Relaxed structures from a DFT study of these cases:
- bis(tert-butylimido)bis(dimethylamido)molybdenum adsorbed on a full inhibitor layer of ethanol (bound by EtOH + OH* → C2H5O* + H2O; 5.4 per nm²) on amorphous Al2O3 with 7.2 OH per nm²
- the reaction [C2H5O]* + Mo(NtBu)2(NMe2)2 → NMe2* + [C2H5O]Mo(NtBu)2(NMe2) (Mo(NtBu)2(NMe2)2 = bis(tert-butylimido)bis(dimethylamido)molybdenum) at a full inhibitor layer of ethanol (bound by EtOH + OH* → C2H5O* + H2O; 5.4 per nm²) on amorphous Al2O3 with 7.2 OH per nm²
- the reaction O-H* + Mo(NtBu)2(NMe2)2 → O-Mo(NtBu)2(NMe2)* + HNMe2 (Mo(NtBu)2(NMe2)2 = bis(tert-butylimido)bis(dimethylamido)molybdenum) at a full inhibitor layer of ethanol (bound by EtOH + OH* → C2H5O* + H2O; 5.4 per nm²) on amorphous Al2O3 with 7.2 OH per nm²
- bis(tert-butylimido)bis(dimethylamido)molybdenum adsorbed on a full inhibitor layer of ethanol (bound by EtOH + OH* → C2H5O* + H2O; 5.4 per nm²), less one molecule per cell, on amorphous Al2O3 with 7.2 OH per nm²
- the reaction [C2H5O]* + Mo(NtBu)2(NMe2)2 → NMe2* + [C2H5O]Mo(NtBu)2(NMe2) (Mo(NtBu)2(NMe2)2 = bis(tert-butylimido)bis(dimethylamido)molybdenum) at a full inhibitor layer of ethanol (bound by EtOH + OH* → C2H5O* + H2O; 5.4 per nm²), less one molecule per cell, on amorphous Al2O3 with 7.2 OH per nm²
- the reaction O-H* + Mo(NtBu)2(NMe2)2 → O-Mo(NtBu)2(NMe2)* + HNMe2 (Mo(NtBu)2(NMe2)2 = bis(tert-butylimido)bis(dimethylamido)molybdenum) at a full inhibitor layer of ethanol (bound by EtOH + OH* → C2H5O* + H2O; 5.4 per nm²), less one molecule per cell, on amorphous Al2O3 with 7.2 OH per nm²

They can include metastable forms and reference structures, such as a clean host or a free molecule. Learned potentials proposed many of the starting structures, and made any amorphous part.

A slab (Al36C24H68MoN4O61), relaxed in r2SCAN+rVV10 with the first 52 atoms held:
194
Lattice="10.3634 0 0 -0.0736 10.699 0 0 0 32.5" pbc="T T F"
H 0.559 4.656 6
H 9.607 0.713 6.199
H 5.632 10.403 6.731
O 0.467 5.129 6.829
O 9.748 10.666 6.761
H 9.216 6.821 7.071
O 5.081 10.394 7.52
H 5.85 3.325 7.611
H 1.074 0.032 7.696
O 8.667 6.339 7.703
O 9.895 2.857 7.856
O 7.309 9.059 7.923
O 7.394 1.112 8.008
O 5.21 2.731 8.013
O 2.407 3.369 8.13
Al 9.449 4.684 8.081
Al 1.776 5.05 8.104
O 2.843 6.349 8.106
Al 8.641 10.293 8.097
O 1.708 0.529 8.281
Al 1.059 2.227 8.485
Al 5.694 1.061 8.626
O 7.882 4.029 8.639
O 9.609 8.793 8.656
Al 8.473 2.212 8.85
Al 5.698 9.097 8.78
Al 8.071 7.672 8.858
O 3.776 9.044 9.201
Al 3.864 3.176 9.336
O 0.419 4.942 9.326
O 9.387 0.712 9.424
Al 3.141 7.388 9.432
O 4.031 1.361 9.509
O 6.329 7.542 9.528
Al 2.936 10.63 9.5
O 5.972 10.427 9.972
Al 6.879 4.149 10.114
O 0.801 2.328 10.245
O 5.134 4.168 10.174
Al 10.305 8.272 10.16
O 1.593 7.613 10.329
O 9.011 7.104 10.36
O 7.605 2.534 10.503
O 2.728 4.054 10.619
Al 0.226 0.58 10.739
O 4.096 6.629 10.674
Al 0.954 4.024 10.781
O 1.936 10.629 10.955
O 7.274 5.504 11.122
Al 5.875 6.843 11.183
O 9.971 9.604 11.252
Al 4.009 4.947 11.604
Al 5.881 10.069 11.641
Al 8.89 5.923 11.698
O 10.084 4.57 11.962
Al 8.101 1.86 12.058
Al 2.087 7.297 12.104
O 9.783 1.296 12.226
O 6.423 8.45 12.206
O 7.037 0.507 12.484
O 5.231 5.987 12.649
O 4.516 3.563 12.69
O 2.55 5.636 12.657
O 2.952 8.63 12.69
Al 2.602 10.34 12.658
O 4.532 10.647 12.715
O 0.4 7.475 12.78
Al 10.155 9.15 12.904
O 7.561 3.111 13.123
O 2.323 1.402 13.234
O 8.666 5.99 13.49
O 0.946 10.191 13.645
Al 3.588 2.461 13.662
Al 6.004 3.499 13.724
Al 5.867 0.54 13.846
Al 0.418 1.227 13.761
Al 9.768 4.386 13.853
Al 7.138 8.554 13.903
O 8.891 8.639 13.997
O 5.178 2.004 14.441
O 0.163 2.885 14.352
Al 2.311 5.285 14.377
Al 5.079 6.278 14.353
Al 10.037 7.072 14.508
O 0.616 5.516 14.605
O 2.881 3.626 14.828
O 6.487 7.221 14.807
O 6.68 10.06 14.817
O 6.01 4.816 14.89
O 9.467 0.839 15.02
Al 7.634 5.679 15.024
O 3.473 6.479 15.115
O 8.602 4.195 15.276
H 1.166 8.837 15.307
O 1.05 7.898 15.533
Al 9.215 2.577 15.74
Al 8.137 0.034 15.811
H 3.42 1.027 15.77
H 1.648 1.153 15.883
O 8.853 6.744 15.883
C 2.591 1.553 16.248
O 7.537 1.709 16.188
C 2.696 3.059 16.173
Al 2.439 7.196 16.526
H 6.277 3.255 16.627
H 1.81 3.526 16.58
H 3.568 3.373 16.74
H 5.614 1.66 16.915
C 6.514 2.267 17.026
H 4.789 4.797 17.138
O 8.359 9.676 17.117
O 2.13 5.641 17.25
C 9.193 6.468 17.242
H 0.202 0.617 17.341
H 2.639 1.288 17.309
H 9.891 5.627 17.275
H 0.753 9.641 17.348
O 9.777 2.651 17.365
H 4.403 10.226 17.392
H 7.458 5.234 17.595
H 9.684 7.352 17.65
H 6.182 10.287 17.615
O 2.884 8.283 17.759
H 4.733 6.397 17.863
H 7.213 6.981 17.872
C 0.2 10.394 17.908
C 4.467 5.35 18.021
C 7.915 6.153 17.986
H 0.6 4.154 18.113
C 5.217 10.199 18.117
H 5.127 8.2 18.16
C 0.27 3.134 18.342
C 2.979 5.212 18.305
C 9.177 9.906 18.251
H 1.177 2.511 18.376
C 6.917 2.383 18.476
H 2.751 4.163 18.53
H 7.74 3.08 18.585
H 5.169 0.325 18.815
H 9.25 8.967 18.809
H 0.768 10.599 18.818
H 7.236 1.423 18.885
H 5.046 5 18.88
N 5.138 8.94 18.853
H 8.692 10.634 18.921
H 8.092 5.985 19.05
H 6.064 2.742 19.06
H 2.768 5.772 19.22
H 0.891 6.389 19.231
H 7.224 8.875 19.187
H 3.969 1.904 19.499
C 10.031 3.123 19.74
Mo 2.975 8.619 19.735
C 6.291 8.74 19.731
H 9.205 3.831 19.832
H 2.26 1.998 19.939
H 9.662 2.127 20
C 0.558 6.91 20.129
H 9.824 6.894 20.128
H 6.241 7.734 20.139
N 1.041 8.272 20.163
C 3.272 1.943 20.339
H 0.432 3.412 20.468
N 3.054 10.221 20.45
H 6.248 9.446 20.558
N 3.672 7.405 20.815
H 3.469 2.852 20.909
H 0.447 10.131 20.918
H 5.573 0.657 21.019
H 0.889 6.324 21.005
H 9.557 8.884 20.961
C 0.268 9.072 21.088
C 3.408 0.705 21.227
H 4.481 4.89 21.198
H 2.766 5.021 21.617
C 4.823 0.636 21.81
C 3.778 5.268 21.942
H 6.107 6.637 21.92
H 1.393 0.973 22.012
C 3.938 6.787 22.089
H 0.51 8.854 22.141
C 2.406 0.822 22.385
H 4.878 10.422 22.394
H 4.998 1.497 22.461
C 5.362 7.086 22.578
H 5.537 8.162 22.621
H 1.918 7.098 22.819
H 3.974 4.762 22.892
H 2.669 1.68 23.008
H 2.345 10.621 23.001
C 2.94 7.316 23.129
H 3.045 8.398 23.225
H 5.503 6.672 23.579
H 3.118 6.855 24.104

A slab (Al36C22H61MoN3O61), relaxed in r2SCAN+rVV10 with the first 52 atoms held:
184
Lattice="10.3634 0 0 -0.0736 10.699 0 0 0 32.5" pbc="T T F"
H 0.559 4.656 6
H 9.607 0.713 6.199
H 5.632 10.403 6.731
O 0.467 5.129 6.829
O 9.748 10.666 6.761
H 9.216 6.821 7.071
O 5.081 10.394 7.52
H 5.85 3.325 7.611
H 1.074 0.032 7.696
O 8.667 6.339 7.703
O 9.895 2.857 7.856
O 7.309 9.059 7.923
O 7.394 1.112 8.008
O 5.21 2.731 8.013
O 2.407 3.369 8.13
Al 9.449 4.684 8.081
Al 1.776 5.05 8.104
O 2.843 6.349 8.106
Al 8.641 10.293 8.097
O 1.708 0.529 8.281
Al 1.059 2.227 8.485
Al 5.694 1.061 8.626
O 7.882 4.029 8.639
O 9.609 8.793 8.656
Al 8.473 2.212 8.85
Al 5.698 9.097 8.78
Al 8.071 7.672 8.858
O 3.776 9.044 9.201
Al 3.864 3.176 9.336
O 0.419 4.942 9.326
O 9.387 0.712 9.424
Al 3.141 7.388 9.432
O 4.031 1.361 9.509
O 6.329 7.542 9.528
Al 2.936 10.63 9.5
O 5.972 10.427 9.972
Al 6.879 4.149 10.114
O 0.801 2.328 10.245
O 5.134 4.168 10.174
Al 10.305 8.272 10.16
O 1.593 7.613 10.329
O 9.011 7.104 10.36
O 7.605 2.534 10.503
O 2.728 4.054 10.619
Al 0.226 0.58 10.739
O 4.096 6.629 10.674
Al 0.954 4.024 10.781
O 1.936 10.629 10.955
O 7.274 5.504 11.122
Al 5.875 6.843 11.183
O 9.971 9.604 11.252
Al 4.009 4.947 11.604
Al 5.875 10.069 11.638
Al 8.892 5.923 11.704
O 10.083 4.567 11.966
Al 8.095 1.862 12.063
Al 2.076 7.3 12.1
O 9.775 1.288 12.229
O 6.416 8.449 12.204
O 7.017 0.519 12.482
O 2.539 5.639 12.637
O 5.235 5.978 12.645
O 4.505 3.566 12.705
O 2.926 8.627 12.718
Al 2.593 10.34 12.663
O 4.516 10.642 12.7
O 0.381 7.469 12.764
Al 10.139 9.147 12.9
O 7.567 3.113 13.139
O 2.312 1.397 13.256
O 8.665 5.976 13.503
Al 3.571 2.465 13.681
Al 6.002 3.491 13.735
O 0.929 10.184 13.651
Al 5.84 0.535 13.841
Al 0.394 1.215 13.775
Al 9.757 4.383 13.865
Al 7.127 8.552 13.903
O 8.88 8.635 13.991
Al 5.099 6.263 14.347
O 5.162 1.998 14.445
O 0.137 2.873 14.358
Al 2.306 5.294 14.35
Al 10.038 7.074 14.502
O 0.616 5.518 14.605
O 2.869 3.647 14.835
O 6.498 7.208 14.805
O 6.651 10.053 14.799
O 6.018 4.805 14.904
O 9.434 0.819 15.035
Al 7.643 5.682 15.051
O 3.483 6.477 15.075
H 1.181 8.875 15.177
O 8.616 4.206 15.321
O 1.07 7.952 15.476
Al 8.076 0.036 15.821
H 3.391 1.088 15.85
Al 9.203 2.567 15.756
H 1.612 1.216 15.921
O 8.868 6.77 15.889
O 7.505 1.719 16.18
C 2.652 3.123 16.195
C 2.549 1.618 16.301
Al 2.51 7.308 16.417
H 5.851 2.87 16.585
H 1.755 3.604 16.565
H 3.511 3.458 16.772
H 4.73 4.982 17.042
C 6.479 2.136 17.094
O 8.125 9.714 17.182
H 0.059 0.457 17.303
H 5.851 1.264 17.316
O 9.866 2.575 17.345
H 9.81 5.654 17.344
O 2.102 5.869 17.304
C 9.218 6.569 17.259
H 2.579 1.358 17.362
O 3.085 8.508 17.51
H 0.493 9.462 17.483
H 9.835 7.411 17.579
H 7.305 5.682 17.717
H 4.769 6.555 17.867
C 4.467 5.507 17.962
H 7.399 7.433 18.015
C -0.014 10.297 17.968
H 7.675 3.588 18.111
H 0.55 4.161 18.135
C 7.953 6.493 18.075
C 2.988 5.39 18.302
C 8.924 9.934 18.325
H 1.235 2.562 18.415
C 7.049 2.733 18.354
C 0.287 3.116 18.352
H 2.738 4.345 18.511
H 4.18 2.15 18.828
H 5.065 5.076 18.769
H 8.559 0.035 18.942
H 7.665 2.014 18.888
H 8.9 9.022 18.937
H 0.557 10.581 18.851
H 6.241 3.061 19.008
H 8.184 6.268 19.117
H 2.827 5.931 19.24
Mo 2.963 8.821 19.413
H 5.919 0.342 19.476
H 0.998 6.535 19.539
C 10.024 3.056 19.739
H 9.142 3.692 19.823
N 3.264 10.505 19.803
C 3.848 2.164 19.868
H 2.784 2.408 19.888
H 9.737 2.032 19.992
H 6.336 6.4 20.239
N 1.202 8.518 20.238
H 9.935 7.214 20.314
H 4.391 2.95 20.399
C 0.668 7.175 20.358
N 4.039 7.805 20.355
C 5.569 0.439 20.505
C 4.083 0.808 20.533
H 0.394 3.399 20.475
H 4.246 5.159 20.805
H 6.65 8.016 20.874
H 6.164 1.205 21.008
H 9.83 9.397 21.03
H 5.653 10.181 21
H 0.909 10.433 21.04
C 6.217 7.042 21.109
C 0.555 9.414 21.176
H 0.944 6.703 21.314
C 4.732 7.177 21.454
C 4.139 5.78 21.693
H 3.078 5.85 21.937
H 6.766 6.604 21.947
C 3.573 0.88 21.977
H 2.529 1.197 21.996
H 0.752 9.113 22.216
H 4.159 1.608 22.545
H 4.657 5.29 22.522
H 3.574 10.608 22.464
H 5.047 8.973 22.639
C 4.56 8.003 22.733
H 3.499 8.164 22.938
H 5.004 7.478 23.582

A slab (Al36C24H68MoN4O61), relaxed in r2SCAN+rVV10 with the first 52 atoms held:
194
Lattice="10.3634 0 0 -0.0736 10.699 0 0 0 32.5" pbc="T T F"
H 0.559 4.656 6
H 9.607 0.713 6.199
H 5.632 10.403 6.731
O 0.467 5.129 6.829
O 9.748 10.666 6.761
H 9.216 6.821 7.071
O 5.081 10.394 7.52
H 5.85 3.325 7.611
H 1.074 0.032 7.696
O 8.667 6.339 7.703
O 9.895 2.857 7.856
O 7.309 9.059 7.923
O 7.394 1.112 8.008
O 5.21 2.731 8.013
O 2.407 3.369 8.13
Al 9.449 4.684 8.081
Al 1.776 5.05 8.104
O 2.843 6.349 8.106
Al 8.641 10.293 8.097
O 1.708 0.529 8.281
Al 1.059 2.227 8.485
Al 5.694 1.061 8.626
O 7.882 4.029 8.639
O 9.609 8.793 8.656
Al 8.473 2.212 8.85
Al 5.698 9.097 8.78
Al 8.071 7.672 8.858
O 3.776 9.044 9.201
Al 3.864 3.176 9.336
O 0.419 4.942 9.326
O 9.387 0.712 9.424
Al 3.141 7.388 9.432
O 4.031 1.361 9.509
O 6.329 7.542 9.528
Al 2.936 10.63 9.5
O 5.972 10.427 9.972
Al 6.879 4.149 10.114
O 0.801 2.328 10.245
O 5.134 4.168 10.174
Al 10.305 8.272 10.16
O 1.593 7.613 10.329
O 9.011 7.104 10.36
O 7.605 2.534 10.503
O 2.728 4.054 10.619
Al 0.226 0.58 10.739
O 4.096 6.629 10.674
Al 0.954 4.024 10.781
O 1.936 10.629 10.955
O 7.274 5.504 11.122
Al 5.875 6.843 11.183
O 9.971 9.604 11.252
Al 4.009 4.947 11.604
Al 5.903 10.078 11.638
Al 8.898 5.916 11.702
O 10.059 4.535 11.945
Al 8.108 1.892 12.071
Al 2.086 7.278 12.071
O 9.779 1.273 12.234
O 6.462 8.463 12.185
O 7.04 0.538 12.481
O 2.499 5.612 12.578
O 4.509 3.578 12.719
O 5.197 6.051 12.701
O 0.384 7.433 12.735
O 2.937 8.608 12.663
Al 2.618 10.313 12.654
O 4.541 10.646 12.703
Al 10.164 9.115 12.879
O 7.577 3.148 13.156
O 2.347 1.336 13.327
O 8.687 5.94 13.504
O 0.954 10.143 13.627
Al 3.615 2.428 13.675
Al 5.873 0.547 13.834
Al 0.409 1.165 13.772
Al 6.003 3.575 13.762
Al 9.693 4.344 13.846
Al 7.195 8.535 13.859
O 8.934 8.641 14.004
O 0.07 2.827 14.307
Al 2.265 5.197 14.265
Al 5.042 6.471 14.442
O 5.204 2.008 14.457
Al 10.115 7.037 14.487
O 0.596 5.442 14.584
O 2.784 3.554 14.776
O 6.664 7.187 14.78
O 6.687 10.042 14.783
O 6.017 4.873 14.935
H 1.209 8.879 14.992
O 9.532 0.742 15.088
Al 7.669 5.68 15.065
O 3.376 6.152 15.167
O 4.401 8.199 15.232
O 8.623 4.173 15.386
O 1.213 7.97 15.364
H 5.064 8.831 15.521
Al 9.251 2.519 15.76
Al 8.071 10.668 15.807
H 1.606 2.243 15.868
O 8.979 6.75 15.889
C 2.279 3.073 16.044
Al 2.899 7.687 16.138
H 2.006 0.042 16.166
O 7.615 1.658 16.221
H 1.669 3.87 16.47
H 4.422 10.45 16.472
H 3.814 1.697 16.597
H 6.138 3.019 16.565
C 3.398 2.639 16.941
H 4.202 3.368 16.966
C 6.587 2.163 17.068
H 5.324 6.191 17.053
H 5.822 1.389 17.156
H 3.173 4.953 17.215
C 9.406 6.628 17.236
O 8.104 9.618 17.153
H 0.849 9.819 17.209
C 1.832 10.29 17.165
O 10.06 2.41 17.31
H 10.074 5.764 17.33
N 2.89 9.298 17.394
C 4.19 9.966 17.434
H 9.969 7.525 17.506
H 4.995 9.256 17.65
O 2.837 6.873 17.772
H 1.934 0.398 17.902
H 3.012 2.494 17.949
H 7.654 5.551 17.854
H 7.507 7.324 17.889
C 3.476 5.626 18.003
C 4.98 5.777 18.001
H 5.475 4.812 18.132
C 8.172 6.484 18.094
H 4.285 0.048 18.2
H 0.979 3.678 18.305
C 7.066 2.57 18.441
C -0.019 3.213 18.403
H 7.736 3.427 18.39
C 8.602 9.918 18.436
H 9.157 0.207 18.453
H 9.643 4.058 18.494
H 9.378 9.188 18.702
H 5.301 6.448 18.795
H 7.588 1.757 18.937
H 3.136 5.217 18.957
H 6.202 2.848 19.053
H 8.399 6.465 19.161
H 6.677 10.544 19.173
H 1.207 5.792 19.33
Mo 2.664 8.392 19.463
H 7.058 8.859 19.518
C 7.482 9.863 19.46
H 0.554 1.509 19.592
H 4.238 1.542 19.679
C 10.328 2.422 19.706
H 2.535 1.958 19.946
H 9.316 2.13 19.987
N 0.912 7.741 20.067
H 10.048 6.04 20.184
C 0.747 6.3 20.174
N 2.7 9.973 20.239
C 3.451 1.627 20.43
N 3.764 7.385 20.395
H 0.388 3.014 20.523
H 4.931 4.902 20.468
H 7.835 10.149 20.456
H 6.408 6.898 20.765
H 9.383 8.128 20.881
H 0.14 9.505 20.895
C 0.065 8.429 21.025
H 5.243 10.375 20.982
H 3.757 2.391 21.149
H 1.191 5.916 21.104
C 3.249 0.292 21.152
H 3.328 4.859 21.224
C 4.355 5.209 21.341
C 4.388 6.736 21.528
C 5.85 7.175 21.662
H 1.245 0.788 21.835
H 5.932 8.252 21.795
C 4.516 10.585 21.767
H 0.344 8.174 22.059
H 4.786 4.726 22.222
C 2.196 0.46 22.255
H 4.974 0.698 22.388
H 4.413 9.698 22.385
H 6.314 6.68 22.518
H 2.581 6.677 22.722
C 3.598 7.063 22.805
H 1.966 10.216 22.78
H 2.533 1.211 22.974
H 3.535 8.136 22.973
H 4.074 6.6 23.673

A slab (Al36C12H39NO60), relaxed in r2SCAN+rVV10 with the first 52 atoms held:
148
Lattice="10.3634 0 0 -0.0736 10.699 0 0 0 32.5" pbc="T T F"
H 0.559 4.656 6
H 9.607 0.713 6.199
H 5.632 10.403 6.731
O 0.467 5.129 6.829
O 9.748 10.666 6.761
H 9.216 6.821 7.071
O 5.081 10.394 7.52
H 5.85 3.325 7.611
H 1.074 0.032 7.696
O 8.667 6.339 7.703
O 9.895 2.857 7.856
O 7.309 9.059 7.923
O 7.394 1.112 8.008
O 5.21 2.731 8.013
O 2.407 3.369 8.13
Al 9.449 4.684 8.081
Al 1.776 5.05 8.104
O 2.843 6.349 8.106
Al 8.641 10.293 8.097
O 1.708 0.529 8.281
Al 1.059 2.227 8.485
Al 5.694 1.061 8.626
O 7.882 4.029 8.639
O 9.609 8.793 8.656
Al 8.473 2.212 8.85
Al 5.698 9.097 8.78
Al 8.071 7.672 8.858
O 3.776 9.044 9.201
Al 3.864 3.176 9.336
O 0.419 4.942 9.326
O 9.387 0.712 9.424
Al 3.141 7.388 9.432
O 4.031 1.361 9.509
O 6.329 7.542 9.528
Al 2.936 10.63 9.5
O 5.972 10.427 9.972
Al 6.879 4.149 10.114
O 0.801 2.328 10.245
O 5.134 4.168 10.174
Al 10.305 8.272 10.16
O 1.593 7.613 10.329
O 9.011 7.104 10.36
O 7.605 2.534 10.503
O 2.728 4.054 10.619
Al 0.226 0.58 10.739
O 4.096 6.629 10.674
Al 0.954 4.024 10.781
O 1.936 10.629 10.955
O 7.274 5.504 11.122
Al 5.875 6.843 11.183
O 9.971 9.604 11.252
Al 4.009 4.947 11.604
Al 5.877 10.057 11.632
Al 8.906 5.933 11.719
O 10.057 4.528 11.945
Al 8.047 1.872 12.078
Al 1.955 7.238 12.062
O 9.732 1.31 12.212
O 6.444 8.442 12.169
O 6.928 0.554 12.499
O 2.476 5.627 12.567
O 0.239 7.381 12.626
O 5.222 6.005 12.664
Al 2.539 10.395 12.68
O 4.444 10.555 12.655
O 4.451 3.578 12.761
Al 10.093 9.105 12.897
O 2.677 8.55 12.979
O 7.541 3.133 13.161
O 2.322 1.403 13.36
O 8.646 5.88 13.526
O 0.874 10.226 13.514
Al 0.357 1.204 13.752
Al 3.548 2.501 13.802
Al 5.968 3.519 13.771
Al 9.698 4.312 13.846
Al 5.742 0.474 13.859
Al 7.065 8.504 13.914
O 8.836 8.587 13.975
Al 2.265 5.296 14.289
O 0.13 2.839 14.358
Al 5.12 6.431 14.376
Al 9.968 6.998 14.443
O 4.737 8.359 14.45
O 5.139 1.97 14.484
O 0.577 5.462 14.53
Al 2.9 8.243 14.807
O 6.686 10.068 14.802
O 2.857 3.723 14.905
O 5.978 4.824 14.94
O 6.71 7.104 14.878
O 9.481 0.758 15.045
O 3.371 6.446 14.997
Al 7.659 5.593 15.117
O 1.016 7.969 15.153
H 5.132 8.701 15.259
O 8.62 4.11 15.393
Al 9.278 2.489 15.803
H 0.735 8.646 15.779
Al 8.058 10.666 15.817
O 8.966 6.663 15.939
H 1.175 10.518 15.931
N 3.047 9.545 16.133
O 7.644 1.632 16.323
H 1.823 2.563 16.286
C 2.379 3.497 16.269
H 1.653 4.286 16.478
H 6.141 2.969 16.647
C 1.938 10.301 16.68
H 4.918 8.837 16.926
H 2.349 0.571 17.075
H 4.146 2.634 17.112
H 4.127 4.406 17.141
O 8.238 9.548 17.1
C 6.604 2.125 17.158
H 10.088 5.51 17.229
C 9.485 6.425 17.236
C 4.048 9.45 17.184
H 5.849 1.338 17.251
O 10.15 2.374 17.304
C 3.516 3.509 17.252
H 10.134 7.262 17.511
H 1.444 9.796 17.534
H 4.435 10.441 17.47
H 7.7 5.457 17.952
H 7.728 7.22 18.143
H 3.631 9.006 18.104
C 8.331 6.315 18.206
H 3.112 3.476 18.266
H 0.831 3.88 18.256
H 7.732 3.433 18.435
C 8.635 9.849 18.418
H 9.183 0.14 18.466
C 7.086 2.563 18.522
C 0.109 3.072 18.46
H 9.399 9.124 18.736
H 9.597 3.578 18.893
H 7.644 1.778 19.03
H 1.577 1.626 19.111
H 6.227 2.84 19.139
H 6.662 10.46 19.05
H 8.677 6.176 19.232
H 7.042 8.783 19.429
C 7.458 9.789 19.378
C 0.707 2.152 19.512
H 10.344 1.4 19.828
H 1.018 2.721 20.392
H 7.764 10.085 20.385

A molecule (C12H29MoN3O), relaxed in r2SCAN+rVV10:
46
C12H29MoN3O
C 2.277 -1.343 -2.491
C 1.252 -0.469 -3.186
O -0.026 -0.603 -2.603
H 2.393 -1.035 -1.449
H 3.25 -1.266 -2.983
H 1.961 -2.388 -2.506
H 1.565 0.583 -3.15
H 1.163 -0.757 -4.24
Mo -0.655 -0.008 -0.899
C 1.2 -2.095 1.705
C -0.286 -2.206 1.349
C -1.147 -1.837 2.562
C -0.605 -3.633 0.888
N -0.593 -1.302 0.275
H 1.437 -1.084 2.037
H 1.816 -2.327 0.834
H 1.454 -2.792 2.507
H -2.206 -1.896 2.305
H -0.951 -2.519 3.393
H -0.929 -0.818 2.885
H -0.009 -3.886 0.011
H -1.66 -3.717 0.622
H -0.386 -4.35 1.682
C 0.663 2.123 1.858
C 1.166 2.18 0.413
C 1.118 3.623 -0.104
C 2.598 1.641 0.328
N 0.311 1.375 -0.422
H -0.365 2.486 1.914
H 0.683 1.096 2.223
H 1.289 2.74 2.507
H 1.452 3.664 -1.141
H 0.098 4.008 -0.055
H 1.762 4.267 0.498
H 3.273 2.252 0.932
H 2.947 1.656 -0.706
H 2.636 0.613 0.69
C -3.66 -0.207 -0.582
N -2.52 0.578 -1.01
C -2.885 1.949 -1.309
H -3.359 -1.228 -0.357
H -4.424 -0.237 -1.37
H -4.126 0.228 0.314
H -2.013 2.521 -1.62
H -3.331 2.441 -0.432
H -3.624 1.981 -2.12
